Relaxed surfaces of BiNd2Te4 (Imma)

Miller indices refer to the conventional cell with roughly a = 9.0 Å, b = 12.6 Å, c = 9.1 Å. A slab's termination, or an adsorbate's site, needn't be the most stable one. Unless it was free, the lattice is the bulk crystal's, which may come from another functional.

A (011) slab (8 Bi, 16 Nd and 32 Te atoms), relaxed in r2SCAN+rVV10 with the first 20 atoms held:
56
Lattice="8.933 0 0 -0.1564 15.5616 0 0 0 30.1647" pbc="T T F"
Te 4.285 2.503 13.248
Te 2.018 6.396 13.24
Te 8.673 10.284 13.248
Te 6.406 14.177 13.24
Te 8.813 2.539 13.305
Te 6.541 6.429 13.305
Te 4.268 10.32 13.305
Te 1.996 14.21 13.305
Nd 6.472 3.78 15.082
Bi 4.199 7.671 15.082
Nd 1.927 11.561 15.082
Bi 8.588 15.451 15.082
Te 6.403 1.131 16.86
Te 1.993 1.164 16.925
Te 4.131 5.022 16.86
Te 8.658 5.057 16.916
Te 1.858 8.912 16.86
Te 6.381 8.945 16.925
Te 4.114 12.838 16.916
Te 8.519 12.802 16.86
Nd 1.908 6.497 8.233
Bi 4.741 2.51 8.337
Te 8.7 8.612 8.709
Te 2.228 3.69 9.4
Te 4.295 7.686 9.522
Te 6.395 11.565 9.579
Te 2.065 11.668 9.601
Te 4.162 15.42 9.611
Te 8.67 15.548 9.63
Te 6.76 4.015 9.755
Bi 0.04 6.434 10.751
Bi 4.273 12.684 11.203
Nd 6.667 8.948 11.282
Nd 1.939 9.039 11.346
Nd 2.056 1.166 11.429
Nd 6.596 1.2 11.408
Nd 8.633 12.954 11.358
Nd 4.269 5.124 11.535
Nd 4.146 10.233 18.638
Nd 1.937 6.199 18.692
Nd 8.694 2.361 18.79
Nd 6.451 6.294 18.833
Nd 1.839 14.169 18.805
Nd 6.278 14.191 18.809
Bi 8.819 10.576 18.974
Bi 3.905 2.29 19.12
Te 8.794 7.926 20.419
Te 6.263 3.58 20.523
Te 4.024 7.629 20.546
Te 8.493 15.361 20.528
Te 6.406 11.458 20.632
Te 1.876 3.766 20.661
Te 2.019 11.585 20.657
Te 4.042 15.38 20.665
Nd 6.32 8.668 22.037
Bi 7.587 5.706 22.082

A (011) slab (4 Bi, 8 Nd and 16 Te atoms), relaxed in r2SCAN+rVV10 with the first 14 atoms held:
28
Lattice="9.0109 0 0 4.5054 7.7136 0 0 0 28.3871" pbc="T T F"
Bi 4.505 2.425 11.421
Nd 9.011 2.425 11.421
Nd 6.758 6.282 11.421
Nd 11.264 6.282 11.421
Te 4.505 4.969 13.24
Te 9.011 4.963 13.248
Te 2.253 1.177 13.305
Te 6.758 1.177 13.305
Bi 4.505 7.495 15.082
Nd 9.011 7.495 15.082
Te 4.505 2.314 16.916
Te 9.011 2.308 16.925
Te 6.758 6.1 16.86
Te 11.264 6.1 16.86
Bi 10.393 6.435 7.184
Nd 4.191 5.213 7.947
Te 6.622 3.702 9.549
Te 9.027 7.508 9.523
Te 2.322 3.586 9.626
Te 4.535 7.661 9.598
Nd 2.219 1 18.821
Nd 6.796 1 18.821
Nd 4.509 4.839 18.879
Bi 9.008 4.845 19.257
Te 4.507 7.402 20.507
Te 2.249 3.579 20.646
Te 9.012 7.419 20.634
Te 6.765 3.578 20.652

A (031) slab (6 Bi, 12 Nd and 24 Te atoms), relaxed in r2SCAN+rVV10 with the first 22 atoms held:
42
Lattice="9.0109 0 0 4.5054 14.9219 0 0 0 27.8199" pbc="T T F"
Nd 2.253 1.881 11.545
Nd 6.758 1.881 11.545
Bi 4.505 9.342 11.545
Nd 9.011 9.342 11.545
Te 2.253 7.253 12.409
Te 6.758 7.253 12.409
Te 4.505 14.756 12.49
Te 9.011 14.765 12.485
Nd 4.505 5.241 13.438
Bi 9.011 5.241 13.438
Te 4.505 10.639 14.39
Te 9.011 10.648 14.386
Te 2.253 3.229 14.466
Te 6.758 3.229 14.466
Bi 4.505 1.141 15.33
Nd 9.011 1.141 15.33
Nd 6.758 8.602 15.33
Nd 11.264 8.602 15.33
Te 6.758 13.974 16.194
Te 11.264 13.974 16.194
Te 4.505 6.555 16.275
Te 9.011 6.564 16.271
Bi 9.011 1.783 8.177
Te 2.205 0.026 8.879
Te 6.806 0.026 8.879
Te 6.673 10.642 9.691
Te 11.349 10.642 9.691
Nd 4.505 13.036 10.024
Te 9.011 3.79 10.323
Bi 9.011 12.399 10.512
Te 4.505 3.857 10.696
Nd 9.011 11.954 17.283
Bi 4.505 12.229 17.916
Te 9.011 2.324 18.142
Te 4.505 2.405 18.252
Te 6.948 9.758 18.28
Te 11.073 9.758 18.28
Nd 4.505 8.214 18.739
Nd 2.275 0.353 18.973
Nd 6.736 0.353 18.973
Te 9.011 13.315 20
Te 4.505 13.585 20.461

A (010) slab (4 Bi, 8 Nd and 16 Te atoms), relaxed in r2SCAN+rVV10 with the first 14 atoms held:
28
Lattice="9.0109 0 0 0 9.0322 0 0 0 24.9904" pbc="T T F"
Te 0 4.52 10.977
Te 4.505 4.53 10.977
Nd 2.253 6.774 10.977
Nd 6.758 6.774 10.977
Te 0 9.018 10.977
Te 4.505 9.028 10.977
Te 2.253 2.258 14.013
Te 6.758 2.258 14.013
Bi 0 0 14.104
Nd 4.505 0 14.104
Nd 0 4.516 14.104
Bi 4.505 4.516 14.104
Te 2.253 6.774 14.194
Te 6.758 6.774 14.194
Te 2.253 2.258 7.547
Te 6.758 2.258 7.547
Te 2.253 6.774 7.748
Te 6.758 6.774 7.748
Nd 4.505 0.102 7.998
Nd 0 4.414 7.998
Bi 0 0.132 8.056
Bi 4.505 4.384 8.056
Te 0 0.014 17.098
Nd 2.253 2.258 17.071
Nd 6.758 2.258 17.071
Te 4.505 4.502 17.098
Te 4.505 0.102 17.165
Te 0 4.414 17.165
